Relaxed point defects in In13P11S3 (P3)

Each is one defect in a periodic cell, named by the atoms that it adds and removes. Nearby atoms may have rearranged, and its site needn't be the most stable one. Unless it was free, the lattice is the bulk crystal's, which may come from another functional.

One interstitial P atom (In26P23S6, charge -3), loosely relaxed in r2SCAN+rVV10:
55
Lattice="10.9194 0 0 5.4597 9.4565 0 0 0 13.5083" pbc="T T T"
In 6.283 5.367 0.032
In 9.357 8.075 0.066
P 5.465 9.436 2.298
P 3.105 2.67 2.381
P 10.112 4.008 2.373
P 7.011 1.319 2.537
P 13.247 6.781 2.53
P 6.164 5.395 2.562
P 9.391 8.016 2.591
In 4.639 0.878 3.319
In 11.645 2.101 3.349
In 7.804 3.613 3.31
In 6.968 7.705 3.319
In 14.159 9.02 3.338
In 3.773 4.887 3.464
In 10.982 6.137 3.514
P 12.207 3.817 5.038
P 4.57 1.074 5.866
P 7.905 3.589 5.867
S 7.02 7.759 5.869
S 13.964 9.067 5.863
P 4.091 5.159 5.976
P 10.772 6.477 6.028
In 6.953 1.398 6.736
In 2.916 2.844 6.672
In 10.309 3.877 6.715
In 6.429 5.502 6.749
In 13.202 6.818 6.688
S 11.318 1.376 6.812
In 9.287 8.319 6.814
P 11.002 0.249 8.594
P 3.134 2.743 9.231
P 13.243 6.854 9.245
P 7.108 1.208 9.275
P 10.164 4.106 9.274
P 6.318 5.471 9.284
P 9.099 8.151 9.347
In 4.711 0.881 10.018
In 11.701 2.213 10.044
In 7.794 3.55 9.999
In 3.921 5.012 9.969
In 10.851 6.433 10.009
In 14.476 8.944 10.1
In 6.557 7.892 10.261
P 4.621 0.862 12.578
S 11.723 2.248 12.599
P 7.786 3.529 12.564
P 3.947 5.051 12.55
P 10.931 6.341 12.571
S 14.017 9.041 12.712
S 7.02 7.641 12.851
In 3.159 2.781 13.389
In 10.125 4.074 13.379
In 6.948 1.314 13.507
In 13.253 6.794 13.499

One interstitial P atom (In26P23S6, charge +2, atomic moments summing to 0.5 μB), loosely relaxed in r2SCAN+rVV10:
55
Lattice="10.9194 0 0 5.4597 9.4565 0 0 0 13.5083" pbc="T T T"
In 6.317 5.379 0
In 9.449 8.104 0.049
In 6.952 1.463 0.082
In 13.283 6.708 0.066
P 5.006 8.524 0.621
P 3.095 2.732 2.516
P 10.095 4.094 2.524
P 6.215 5.424 2.537
P 10.776 0.041 2.57
P 6.977 1.366 2.598
P 13.198 6.775 2.584
P 9.287 8.135 2.569
In 4.627 0.928 3.405
In 11.688 2.359 3.363
In 7.78 3.623 3.412
In 3.872 4.977 3.391
In 10.86 6.329 3.415
In 6.957 7.662 3.411
In 13.921 8.996 3.511
P 4.625 0.902 5.931
S 11.685 2.177 5.883
P 7.841 3.577 5.936
P 3.898 5.005 5.922
P 10.917 6.316 5.94
S 6.923 7.718 5.932
S 14.1 9.057 6.001
In 6.982 1.342 6.802
In 3.075 2.741 6.77
In 10.196 4.024 6.781
In 6.265 5.412 6.755
In 13.255 6.823 6.803
In 9.291 8.093 6.754
P 0.083 0.072 9.042
P 7.072 1.341 9.347
P 3.112 2.724 9.31
P 10.226 4.041 9.319
P 6.278 5.449 9.289
P 13.301 6.84 9.345
P 9.352 8.11 9.285
In 14.271 9.075 10.043
In 4.704 0.909 10.082
In 7.853 3.637 10.08
In 3.93 4.979 10.083
In 10.947 6.332 10.1
In 6.977 7.76 10.052
In 11.717 2.163 10.194
P 4.677 0.891 12.637
P 7.894 3.584 12.635
P 3.97 4.995 12.636
P 10.982 6.32 12.643
S 7.169 7.595 12.615
S 11.723 2.181 12.75
S 14.111 9.081 12.852
In 3.141 2.74 13.487
In 10.218 4.064 13.501

One interstitial In atom (In27P22S6, charge +3), relaxed in r2SCAN+rVV10:
55
Lattice="10.9194 0 0 5.4597 9.4565 0 0 0 13.5083" pbc="T T T"
P 7.013 1.325 2.425
P 3.107 2.712 2.42
P 10.156 4.044 2.433
P 6.248 5.399 2.424
P 13.27 6.785 2.419
P 9.323 8.109 2.418
In 4.662 0.898 3.247
In 7.811 3.579 3.242
In 3.905 4.966 3.241
In 10.921 6.321 3.231
In 11.736 2.322 3.314
In 7.061 7.585 3.315
In 13.974 8.997 3.319
P 0.005 0.004 3.686
P 4.577 0.903 5.794
P 7.833 3.498 5.792
P 3.952 5.029 5.79
P 10.918 6.316 5.788
S 11.777 2.48 5.938
S 7.169 7.464 5.935
S 13.809 8.955 5.938
In 10.918 0.001 6.338
In 6.865 1.383 6.766
In 3.229 2.812 6.762
In 10.052 4.169 6.773
In 6.267 5.241 6.762
In 13.199 6.637 6.786
In 9.48 8.12 6.79
P 0.007 0.004 8.986
P 7.012 1.355 9.269
P 3.133 2.711 9.265
P 10.142 4.063 9.273
P 6.243 5.388 9.264
P 13.259 6.756 9.282
P 9.363 8.105 9.285
In 11.701 2.217 10.017
In 6.993 7.675 10.016
In 14.09 9.021 10.016
In 4.686 0.9 10.103
In 7.814 3.598 10.108
In 3.908 4.954 10.105
In 10.929 6.304 10.122
P 4.626 0.879 12.617
S 11.686 2.121 12.569
P 7.847 3.554 12.623
P 3.913 5.005 12.62
P 10.921 6.313 12.634
S 6.896 7.731 12.569
S 14.174 9.06 12.569
In 7.007 1.289 13.386
In 3.075 2.738 13.381
In 10.211 4.002 13.394
In 6.289 5.414 13.386
In 13.275 6.856 13.383
In 9.257 8.077 13.383

One interstitial In atom (In27P22S6, charge +1), loosely relaxed in r2SCAN+rVV10:
55
Lattice="10.9194 0 0 5.4597 9.4565 0 0 0 13.5083" pbc="T T T"
P 10.925 0.062 2.27
P 6.247 5.42 2.427
P 9.347 8.128 2.447
P 7.045 1.354 2.529
P 3.108 2.733 2.488
P 10.161 4.097 2.508
P 13.258 6.823 2.522
In 6.95 7.746 3.159
In 4.682 0.912 3.28
In 11.679 2.208 3.262
In 7.81 3.648 3.326
In 3.914 4.99 3.268
In 14.182 9.05 3.301
In 10.91 6.357 3.359
S 7.628 6.856 5.452
P 4.66 0.905 5.839
S 11.761 2.559 5.815
P 3.996 5.011 5.819
P 7.893 3.424 5.866
P 11.047 6.464 5.893
S 14.252 9.003 5.903
In 6.16 9.368 6.631
In 7.069 1.219 6.724
In 3.2 2.797 6.711
In 10.127 4.263 6.716
In 9.341 8.16 6.747
In 6.305 5.189 6.754
In 13.376 6.779 6.754
P 3.087 2.728 9.238
P 10.16 4.068 9.244
P 10.862 0.044 9.273
P 7.022 1.32 9.256
P 6.259 5.441 9.264
P 13.276 6.817 9.275
P 9.289 8.11 9.27
In 4.668 0.917 10.052
In 11.686 2.241 10.134
In 7.817 3.597 10.057
In 3.901 4.975 10.071
In 10.923 6.325 10.065
In 6.948 7.731 10.151
In 14.06 9.036 10.206
P 4.636 0.918 12.587
P 7.861 3.536 12.59
P 3.912 5.019 12.599
P 10.938 6.334 12.597
S 11.708 2.238 12.668
S 6.969 7.671 12.674
S 14.105 9.047 12.721
In 6.286 5.352 13.417
In 9.338 8.111 13.434
In 6.984 1.326 13.502
In 3.114 2.766 13.461
In 10.176 4.081 13.478
In 13.26 6.818 13.498

One interstitial In atom (In27P22S6, charge +2, atomic moments summing to 0.6 μB), relaxed in r2SCAN+rVV10:
55
Lattice="10.9194 0 0 5.4597 9.4565 0 0 0 13.5083" pbc="T T T"
P 0.035 0.026 2.205
P 7.057 1.341 2.494
P 3.142 2.721 2.477
P 10.2 4.063 2.482
P 6.282 5.422 2.481
P 13.29 6.807 2.494
P 9.361 8.104 2.48
In 11.709 2.167 3.196
In 6.972 7.747 3.191
In 14.202 9.048 3.217
In 4.708 0.901 3.266
In 7.852 3.611 3.267
In 3.93 4.975 3.266
In 10.954 6.326 3.293
P 4.651 0.903 5.82
S 11.789 2.429 5.804
P 7.89 3.514 5.819
P 3.976 5.018 5.817
P 10.967 6.357 5.834
S 7.13 7.507 5.799
S 14.06 9.002 5.848
In 6.988 1.337 6.719
In 3.225 2.79 6.723
In 10.151 4.154 6.737
In 6.313 5.276 6.723
In 13.287 6.733 6.741
In 9.428 8.126 6.745
In 0.153 0.036 6.792
P 7.051 1.325 9.242
P 3.131 2.718 9.242
P 6.293 5.41 9.245
P 10.191 4.041 9.255
P 13.301 6.784 9.255
P 9.356 8.103 9.257
P 0.015 0.006 9.384
In 4.703 0.906 10.068
In 7.844 3.585 10.074
In 3.946 4.966 10.076
In 10.958 6.308 10.073
In 11.746 2.263 10.161
In 7.048 7.642 10.151
In 14.053 9.009 10.172
P 4.658 0.891 12.594
P 7.877 3.55 12.6
P 3.956 5.016 12.6
P 10.959 6.324 12.599
S 11.746 2.215 12.672
S 6.994 7.674 12.663
S 14.124 9.043 12.682
In 7.006 1.324 13.467
In 3.159 2.76 13.453
In 10.208 4.061 13.457
In 6.317 5.374 13.456
In 13.288 6.808 13.469
In 9.353 8.091 13.456

S in place of one In atom (In25P22S7, charge +3), loosely relaxed in r2SCAN+rVV10:
54
Lattice="10.9194 0 0 5.4597 9.4565 0 0 0 13.5083" pbc="T T T"
P 16.022 9.36 2.319
P 7.204 1.162 2.483
P 3.045 2.66 2.52
P 10.307 4.087 2.506
P 6.249 5.326 2.49
P 13.33 7.05 2.471
P 9.167 8.129 2.507
In 4.727 0.866 3.35
In 7.949 3.565 3.31
In 3.877 4.973 3.325
S 14.056 8.993 3.271
In 11.614 2.074 3.432
In 10.905 6.445 3.362
In 6.813 7.653 3.426
P 8.043 3.538 5.848
P 4.918 0.903 5.89
S 11.835 2.225 5.949
P 4.008 5.055 5.859
P 11.197 6.484 5.892
S 7.074 7.642 5.943
In 3.278 2.748 6.683
In 10.372 4.181 6.661
In 6.396 5.313 6.668
In 9.437 8.138 6.721
In 7.295 1.344 6.926
In 13.538 6.907 6.944
S 14.993 9.197 6.996
P 15.95 9.384 8.967
P 2.977 2.658 9.211
P 10.014 4.076 9.19
P 6.097 5.31 9.206
P 9.181 8.095 9.246
P 6.867 1.344 9.399
P 13.112 6.715 9.406
In 11.521 2.219 9.912
In 6.794 7.605 9.904
In 4.504 0.874 10.115
In 7.718 3.6 10.133
In 3.771 4.879 10.134
In 10.743 6.291 10.134
In 13.823 8.968 10.257
S 11.652 2.128 12.511
S 6.846 7.701 12.512
P 4.601 0.86 12.656
P 7.84 3.574 12.669
P 3.866 4.965 12.672
P 10.872 6.33 12.675
S 14.213 9.074 12.702
In 7.006 1.286 13.399
In 6.247 5.42 13.438
In 13.253 6.872 13.388
In 3.025 2.693 13.46
In 10.22 3.995 13.455
In 9.181 8.076 13.455

S in place of one In atom (In25P22S7, charge +1), loosely relaxed in r2SCAN+rVV10:
54
Lattice="10.9194 0 0 5.4597 9.4565 0 0 0 13.5083" pbc="T T T"
P 16.013 9.352 2.217
P 7.19 1.169 2.45
P 13.319 7.031 2.417
P 3.027 2.667 2.55
P 10.254 4.092 2.54
P 6.226 5.297 2.524
P 9.175 8.126 2.537
S 14.076 8.977 3.192
In 4.719 0.876 3.364
In 11.56 2.055 3.407
In 7.915 3.547 3.389
In 3.848 4.977 3.377
In 10.899 6.432 3.394
In 6.779 7.654 3.397
P 4.674 0.891 5.898
S 11.697 2.16 5.935
P 7.851 3.539 5.917
P 3.879 5.029 5.908
P 10.956 6.345 5.918
S 6.924 7.691 5.924
S 14.248 9.082 6.278
In 3.109 2.736 6.733
In 10.207 4.041 6.748
In 6.268 5.387 6.736
In 9.289 8.096 6.749
In 7.054 1.261 6.812
In 13.289 6.91 6.821
P 0.049 0.021 9.028
P 7.015 1.348 9.345
P 3.084 2.698 9.28
P 10.196 4.025 9.294
P 6.263 5.443 9.285
P 9.297 8.086 9.294
P 13.263 6.786 9.351
In 14.195 9.052 10.019
In 4.665 0.888 10.082
In 11.677 2.118 10.149
In 7.83 3.62 10.076
In 3.915 4.94 10.071
In 10.909 6.31 10.1
In 6.915 7.76 10.146
P 4.63 0.876 12.646
P 7.877 3.564 12.64
P 3.931 4.981 12.636
S 14.193 9.06 12.604
S 11.714 2.179 12.722
P 10.919 6.329 12.656
S 6.937 7.677 12.724
In 13.299 6.866 13.334
In 7.042 1.276 13.361
In 3.109 2.738 13.503
In 10.215 4.039 13.5
In 6.292 5.372 13.48
In 9.289 8.085 13.5

S in place of one In atom (In25P22S7, charge +2, atomic moments summing to 0.5 μB), loosely relaxed in r2SCAN+rVV10:
54
Lattice="10.9194 0 0 5.4597 9.4565 0 0 0 13.5083" pbc="T T T"
P 16.062 9.237 2.408
P 7.096 1.292 2.488
P 2.951 2.603 2.517
P 10.282 4.082 2.516
P 6.237 5.366 2.5
P 13.431 6.943 2.503
P 9.261 8.118 2.51
In 7.89 3.572 3.25
In 4.735 0.922 3.279
In 3.868 4.88 3.284
In 10.992 6.424 3.345
In 11.521 2.016 3.419
In 6.913 7.656 3.411
S 14.283 8.624 3.512
P 4.894 0.909 5.849
P 8.047 3.553 5.811
P 4.019 5.036 5.827
S 11.825 2.243 5.944
P 11.215 6.485 5.882
S 7.095 7.637 5.943
In 10.365 4.192 6.646
In 6.398 5.313 6.649
In 3.272 2.744 6.666
In 9.454 8.141 6.697
In 7.255 1.382 6.897
In 13.561 6.891 6.914
S 15.043 9.205 7.036
P 15.942 9.386 9.023
P 2.964 2.674 9.195
P 10.011 4.096 9.171
P 6.09 5.323 9.186
P 9.195 8.099 9.225
P 6.86 1.368 9.377
P 13.124 6.735 9.385
In 11.505 2.226 9.907
In 6.807 7.614 9.906
In 4.494 0.888 10.096
In 7.716 3.625 10.123
In 3.77 4.892 10.136
In 10.758 6.303 10.135
In 13.799 8.991 10.285
S 11.627 2.163 12.492
S 6.862 7.712 12.502
P 4.566 0.879 12.627
P 7.822 3.608 12.65
P 3.855 4.978 12.672
P 10.887 6.341 12.673
S 14.121 9.127 12.73
In 13.262 6.898 13.428
In 6.921 1.373 13.486
In 2.996 2.7 13.465
In 10.193 4.016 13.469
In 6.237 5.442 13.455
In 9.198 8.086 13.458

P in place of one In atom (In25P23S6, charge +2), loosely relaxed in r2SCAN+rVV10:
54
Lattice="10.9194 0 0 5.4597 9.4565 0 0 0 13.5083" pbc="T T T"
P 3.022 2.675 2.525
P 10.235 4.094 2.509
P 6.22 5.303 2.502
P 9.165 8.125 2.511
P 15.979 9.362 2.475
P 7.188 1.135 2.598
P 13.304 7.056 2.599
In 4.669 0.873 3.351
In 11.577 2.123 3.422
In 7.904 3.571 3.363
In 3.859 4.956 3.361
In 10.85 6.42 3.38
In 6.805 7.622 3.411
P 14.052 9.007 3.382
S 13.97 9.009 5.53
P 4.596 0.869 5.883
P 7.855 3.589 5.893
P 3.913 4.971 5.89
P 10.874 6.308 5.905
S 6.914 7.704 5.939
S 11.678 2.142 5.95
In 6.93 1.388 6.715
In 13.222 6.735 6.722
In 3.075 2.721 6.774
In 10.199 4.006 6.794
In 6.271 5.415 6.777
In 9.27 8.082 6.8
P 0.057 0.014 8.997
P 7.082 1.303 9.244
P 3.114 2.704 9.312
P 10.23 4.03 9.329
P 6.285 5.431 9.312
P 13.301 6.84 9.253
P 9.32 8.094 9.33
In 4.727 0.896 10.086
In 7.853 3.587 10.073
In 3.914 4.976 10.075
In 10.968 6.331 10.105
In 6.929 7.76 10.149
In 14.25 9.051 10.079
In 11.701 2.101 10.153
P 7.892 3.542 12.648
P 3.925 5.023 12.65
S 14.242 9.069 12.645
P 4.699 0.897 12.662
S 11.73 2.152 12.719
P 10.987 6.353 12.671
S 6.944 7.697 12.716
In 7.098 1.265 13.466
In 3.126 2.748 13.474
In 10.249 4.047 13.461
In 6.308 5.379 13.452
In 13.337 6.909 13.473
In 9.306 8.095 13.467

P in place of one In atom (In25P23S6, charge +1, atomic moments summing to 0.6 μB), loosely relaxed in r2SCAN+rVV10:
54
Lattice="10.9194 0 0 5.4597 9.4565 0 0 0 13.5083" pbc="T T T"
P 16.017 9.369 2.374
P 7.206 1.141 2.516
P 3.045 2.677 2.54
P 10.242 4.093 2.529
P 6.229 5.308 2.52
P 13.323 7.052 2.505
P 9.19 8.124 2.531
In 4.722 0.879 3.349
P 14.078 9.004 3.307
In 11.586 2.092 3.397
In 7.899 3.54 3.36
In 3.845 4.991 3.355
In 10.91 6.424 3.375
In 6.803 7.652 3.39
P 4.653 0.881 5.89
S 11.698 2.165 5.934
P 7.852 3.543 5.897
P 3.896 5.011 5.894
P 10.936 6.329 5.907
S 6.933 7.682 5.926
S 14.144 9.045 5.994
In 3.105 2.734 6.737
In 6.274 5.385 6.74
In 7.02 1.291 6.776
In 10.2 4.031 6.752
In 13.271 6.848 6.791
In 9.291 8.087 6.756
P 0.021 0.016 9.008
P 7.037 1.326 9.309
P 3.089 2.7 9.284
P 10.198 4.031 9.296
P 6.263 5.434 9.286
P 13.273 6.809 9.32
P 9.299 8.091 9.299
In 4.681 0.892 10.084
In 11.674 2.115 10.132
In 7.831 3.606 10.077
In 3.908 4.952 10.078
In 10.923 6.319 10.102
In 6.91 7.759 10.127
In 14.203 9.05 10.079
P 4.651 0.882 12.65
P 7.873 3.556 12.641
P 3.922 4.996 12.642
S 14.194 9.057 12.64
S 11.715 2.174 12.704
P 10.937 6.336 12.659
S 6.937 7.682 12.704
In 7.052 1.277 13.427
In 13.3 6.871 13.42
In 3.109 2.739 13.494
In 10.218 4.041 13.488
In 6.29 5.377 13.476
In 9.288 8.087 13.491

In in place of one S atom (In27P22S5, charge +1), loosely relaxed in r2SCAN+rVV10:
54
Lattice="10.9194 0 0 5.4597 9.4565 0 0 0 13.5083" pbc="T T T"
In 7.032 1.23 0.092
P 3.026 2.579 2.483
P 10.111 3.951 2.475
P 6.188 5.345 2.496
P 13.177 6.669 2.483
P 9.241 8.023 2.503
P 16.114 9.317 2.477
P 7.081 1.124 2.661
In 4.667 0.818 3.297
In 11.587 2.026 3.259
In 7.753 3.498 3.273
In 3.825 4.841 3.283
In 10.836 6.214 3.305
In 6.869 7.677 3.315
In 14.065 8.684 3.812
P 7.836 3.738 5.815
P 3.88 4.956 5.83
P 10.924 6.379 5.84
P 4.792 0.873 5.862
S 11.705 2.204 5.901
S 6.85 7.849 5.937
In 13.377 7.049 6.339
In 3.224 2.687 6.741
In 10.178 4.14 6.716
In 6.212 5.479 6.681
In 9.3 8.138 6.72
In 9.952 0.352 6.801
In 7.179 1.493 6.8
P 13.258 6.864 9.026
P 10.835 -0.001 9.241
P 6.224 5.409 9.231
P 6.981 1.358 9.332
P 3.07 2.716 9.265
P 10.123 4.058 9.252
P 9.286 8.125 9.256
In 3.84 5.03 9.991
In 10.953 6.345 9.986
In 4.637 0.913 10.128
In 11.655 2.234 10.103
In 7.781 3.606 10.131
In 6.961 7.652 10.099
In 13.996 8.996 10.198
P 10.908 6.303 12.549
S 11.69 2.168 12.637
P 3.885 4.983 12.551
S 6.921 7.661 12.637
P 4.658 0.855 12.666
P 7.81 3.504 12.67
S 14.118 8.978 12.7
In 3.102 2.72 13.447
In 10.172 4.034 13.444
In 6.235 5.367 13.465
In 13.229 6.759 13.48
In 9.28 8.05 13.467

In in place of one S atom (In27P22S5, charge +3), relaxed in r2SCAN+rVV10:
54
Lattice="10.9194 0 0 5.4597 9.4565 0 0 0 13.5083" pbc="T T T"
P 0.026 0.011 2.266
P 6.994 1.337 2.536
P 3.067 2.695 2.494
P 10.162 4.034 2.494
P 6.221 5.422 2.491
P 13.237 6.788 2.539
P 9.279 8.077 2.491
In 14.168 9.045 3.137
In 4.634 0.873 3.262
In 11.657 2.159 3.292
In 7.802 3.619 3.258
In 3.879 4.94 3.277
In 10.885 6.308 3.292
In 6.922 7.711 3.295
P 4.631 0.841 5.822
P 7.862 3.611 5.818
P 3.856 4.942 5.838
P 10.894 6.354 5.846
S 11.624 2.108 5.91
S 6.869 7.707 5.911
In 15.621 9.311 6.636
In 6.209 5.349 6.74
In 6.897 1.486 6.796
In 3.1 2.659 6.761
In 10.169 4.079 6.756
In 13.206 6.653 6.818
In 9.288 8.098 6.786
P 16.319 9.439 9.182
P 7.01 1.305 9.294
P 3.068 2.682 9.276
P 10.141 4.037 9.273
P 6.214 5.38 9.261
P 13.242 6.801 9.312
P 9.278 8.084 9.292
In 4.641 0.877 10.106
In 11.657 2.199 10.117
In 7.797 3.587 10.103
In 3.872 4.938 10.098
In 10.883 6.304 10.113
In 6.937 7.641 10.109
In 14.078 9.015 10.223
P 4.613 0.877 12.635
S 11.668 2.141 12.644
P 7.821 3.556 12.636
P 3.875 4.995 12.629
P 10.9 6.314 12.64
S 6.89 7.697 12.634
S 14.12 9.046 12.725
In 6.975 1.312 13.483
In 3.065 2.727 13.453
In 10.179 4.017 13.455
In 6.244 5.396 13.452
In 13.237 6.818 13.491
In 9.248 8.075 13.454

In in place of one S atom (In27P22S5, charge -1), loosely relaxed in r2SCAN+rVV10:
54
Lattice="10.9194 0 0 5.4597 9.4565 0 0 0 13.5083" pbc="T T T"
In 6.971 1.317 0.009
In 3.071 2.714 0.017
In 10.165 4.035 0.026
In 6.246 5.397 0.003
In 13.243 6.806 0.03
In 9.249 8.077 0.039
P 0.231 0.052 2.002
P 7.163 1.296 2.537
P 6.298 5.465 2.542
P 3.176 2.715 2.555
P 10.252 4.043 2.566
P 13.376 6.919 2.558
P 9.389 8.083 2.575
In 11.741 2.091 3.318
In 7.851 3.611 3.337
In 6.977 7.811 3.328
In 4.796 0.896 3.353
In 3.924 5.002 3.352
In 11.052 6.328 3.384
In 14.528 9.137 3.391
P 4.773 0.845 5.905
S 11.616 2.092 5.915
P 7.817 3.67 5.884
P 3.855 4.858 5.897
P 11.07 6.335 5.932
S 6.911 7.772 5.92
In 14.913 9.162 6.187
In 3.118 2.59 6.713
In 10.18 4.082 6.693
In 6.196 5.413 6.685
In 9.353 8.054 6.702
In 7.205 1.316 6.802
In 13.462 6.87 6.866
P 16.175 9.43 8.996
P 2.99 2.656 9.263
P 10.069 4.021 9.253
P 6.147 5.397 9.251
P 9.224 8.065 9.264
P 6.904 1.345 9.369
P 13.15 6.731 9.407
In 11.556 2.125 10.048
In 6.826 7.71 10.026
In 4.567 0.864 10.114
In 7.725 3.598 10.108
In 3.809 4.91 10.115
In 10.804 6.271 10.148
In 13.984 9.003 10.172
S 11.678 2.226 12.615
S 6.932 7.657 12.601
P 4.591 0.86 12.662
P 7.821 3.569 12.658
P 3.886 4.973 12.662
P 10.88 6.317 12.688
S 14.08 9.033 12.703

In in place of one S atom (In27P22S5, charge -3), relaxed in r2SCAN+rVV10:
54
Lattice="10.9194 0 0 5.4597 9.4565 0 0 0 13.5083" pbc="T T T"
In 3.118 2.762 0.001
In 10.124 4.061 0.024
In 6.263 5.345 0.031
In 9.31 8.078 0.034
In 13.216 6.767 0.052
P 16.302 9.454 2.227
P 7.079 1.271 2.496
P 3.123 2.73 2.528
P 10.154 4.036 2.55
P 6.249 5.434 2.56
P 13.287 6.906 2.559
P 9.344 8.092 2.558
In 11.683 2.089 3.257
In 6.92 7.808 3.285
In 4.73 0.916 3.356
In 7.775 3.551 3.368
In 3.858 5.022 3.382
In 10.977 6.297 3.405
In 14.233 9.097 3.833
S 11.708 2.288 5.849
P 4.644 0.897 5.89
P 7.706 3.417 5.906
P 3.813 5.063 5.924
P 10.973 6.252 5.938
S 6.998 7.667 5.874
In 7.249 0.808 6.508
In 15.524 9.332 6.537
In 6.214 5.33 6.642
In 13.364 7.29 6.6
In 3.138 2.762 6.687
In 10.022 4.035 6.68
In 9.365 8.068 6.661
P 6.991 1.297 9.208
P 6.234 5.408 9.234
P 9.302 8.078 9.245
P 3.06 2.701 9.254
P 10.109 4.006 9.257
P 13.227 6.759 9.253
P 16.339 9.437 9.285
In 4.673 0.895 10.042
In 11.659 2.191 10.138
In 7.745 3.536 10.052
In 3.872 4.972 10.062
In 10.909 6.28 10.064
In 6.966 7.67 10.138
In 14.006 8.988 10.174
P 4.569 0.869 12.6
P 7.814 3.536 12.611
P 3.916 5.007 12.622
P 10.882 6.303 12.623
S 11.702 2.271 12.688
S 6.975 7.619 12.698
S 14.014 9.008 12.702
In 6.921 1.319 13.506

In in place of one S atom (In27P22S5, charge +2, atomic moments summing to 0.5 μB), relaxed in r2SCAN+rVV10:
54
Lattice="10.9194 0 0 5.4597 9.4565 0 0 0 13.5083" pbc="T T T"
P 0.054 0.009 2.267
P 6.965 1.357 2.518
P 3.051 2.682 2.52
P 10.161 4.037 2.509
P 6.217 5.417 2.496
P 13.227 6.752 2.511
P 9.266 8.069 2.519
In 14.141 9.036 2.94
In 4.623 0.862 3.323
In 11.633 2.152 3.343
In 7.806 3.624 3.298
In 3.885 4.923 3.311
In 10.885 6.312 3.342
In 6.904 7.698 3.349
P 7.901 3.666 5.837
P 4.755 0.857 5.867
S 11.593 2.031 5.948
P 3.88 4.879 5.854
P 11.049 6.383 5.88
S 6.889 7.735 5.944
In 7.192 1.353 6.714
In 10.234 4.107 6.727
In 6.227 5.346 6.72
In 13.453 6.848 6.744
In 9.355 8.094 6.744
In 15.463 9.24 6.738
In 3.126 2.606 6.751
P 16.261 9.449 9.224
P 6.984 1.323 9.28
P 3.039 2.691 9.269
P 10.118 4.047 9.254
P 6.193 5.393 9.252
P 13.225 6.815 9.29
P 9.259 8.096 9.267
In 4.627 0.892 10.081
In 11.632 2.22 10.11
In 7.769 3.585 10.082
In 3.844 4.959 10.074
In 10.871 6.315 10.076
In 6.921 7.651 10.089
In 14.002 9.026 10.255
P 4.566 0.87 12.621
S 11.648 2.166 12.646
P 7.801 3.563 12.623
P 3.863 4.98 12.616
P 10.862 6.31 12.615
S 6.889 7.685 12.628
S 14.053 9.038 12.764
In 6.912 1.338 13.473
In 3.045 2.724 13.476
In 10.151 4.025 13.469
In 6.226 5.395 13.457
In 13.196 6.776 13.47
In 9.238 8.071 13.478

In in place of one S atom (In27P22S5, charge -2, atomic moments summing to 0.6 μB), relaxed in r2SCAN+rVV10:
54
Lattice="10.9194 0 0 5.4597 9.4565 0 0 0 13.5083" pbc="T T T"
In 6.944 1.327 0.006
In 3.098 2.754 0.006
In 10.142 4.055 0.029
In 6.254 5.372 0.009
In 9.285 8.091 0.018
In 13.241 6.817 0.068
P 0.058 0.047 2.118
P 7.088 1.316 2.517
P 3.142 2.752 2.54
P 6.261 5.454 2.545
P 9.355 8.103 2.547
P 10.195 4.059 2.562
P 13.329 6.951 2.596
In 11.711 2.116 3.292
In 6.941 7.811 3.283
In 4.731 0.919 3.356
In 7.808 3.601 3.366
In 3.883 5.036 3.391
In 11 6.336 3.398
In 14.365 9.193 3.625
P 4.648 0.885 5.891
S 11.646 2.186 5.886
P 7.757 3.433 5.904
P 3.802 5.003 5.934
P 11.006 6.28 5.937
S 7.007 7.614 5.87
In 15.43 9.111 6.344
In 7.214 0.861 6.566
In 3.096 2.709 6.699
In 10.07 4.05 6.696
In 6.201 5.279 6.666
In 9.365 8.062 6.682
In 13.356 7.161 6.786
P 16.262 9.44 9.13
P 6.97 1.305 9.229
P 6.2 5.393 9.244
P 3.034 2.684 9.263
P 10.097 4.016 9.265
P 9.272 8.077 9.256
P 13.188 6.75 9.36
In 4.649 0.887 10.059
In 11.621 2.161 10.102
In 7.741 3.546 10.069
In 3.849 4.943 10.088
In 10.854 6.279 10.123
In 6.902 7.69 10.069
In 13.998 9.003 10.184
P 4.585 0.882 12.616
P 7.818 3.555 12.626
P 3.895 5.01 12.646
S 6.959 7.639 12.64
S 11.692 2.257 12.662
P 10.895 6.319 12.671
S 14.061 9.043 12.713

In in place of one P atom (In27P21S6, charge -2), loosely relaxed in r2SCAN+rVV10:
54
Lattice="10.9194 0 0 5.4597 9.4565 0 0 0 13.5083" pbc="T T T"
In 6.945 1.316 0.093
In 3.127 2.777 0.084
In 10.146 4.06 0.115
In 6.287 5.376 0.088
In 13.244 6.778 0.109
In 9.325 8.097 0.111
In 0.043 0.043 1.088
P 7.024 1.213 2.602
P 3.027 2.775 2.59
P 10.221 3.947 2.622
P 6.374 5.511 2.593
P 13.296 6.857 2.612
P 9.244 8.042 2.611
In 4.619 0.901 3.267
In 7.803 3.539 3.273
In 3.995 4.999 3.274
In 10.936 6.28 3.31
In 11.595 1.748 3.401
In 6.668 8.083 3.404
In 14.551 9.104 3.357
P 4.595 0.893 5.865
P 7.838 3.525 5.872
P 3.942 5.023 5.87
P 10.916 6.313 5.889
S 11.715 2.236 6.028
S 6.969 7.66 6.035
S 14.07 9.029 6.002
In 6.958 1.297 6.721
In 3.115 2.78 6.728
In 10.165 4.051 6.742
In 6.301 5.367 6.736
In 13.253 6.803 6.736
In 9.314 8.087 6.741
P 10.911 0.007 9.065
P 7.014 1.327 9.285
P 3.111 2.717 9.288
P 10.149 4.048 9.3
P 6.255 5.406 9.295
P 13.254 6.776 9.297
P 9.342 8.094 9.298
In 4.673 0.896 10.124
In 11.673 2.156 10.063
In 7.807 3.584 10.133
In 3.908 4.966 10.128
In 6.948 7.734 10.065
In 14.147 9.026 10.083
In 10.923 6.301 10.16
S 11.737 2.322 12.616
S 7.027 7.612 12.614
S 13.992 9.011 12.638
P 4.595 0.893 12.668
P 7.828 3.534 12.679
P 3.935 5.021 12.673
P 10.912 6.314 12.701
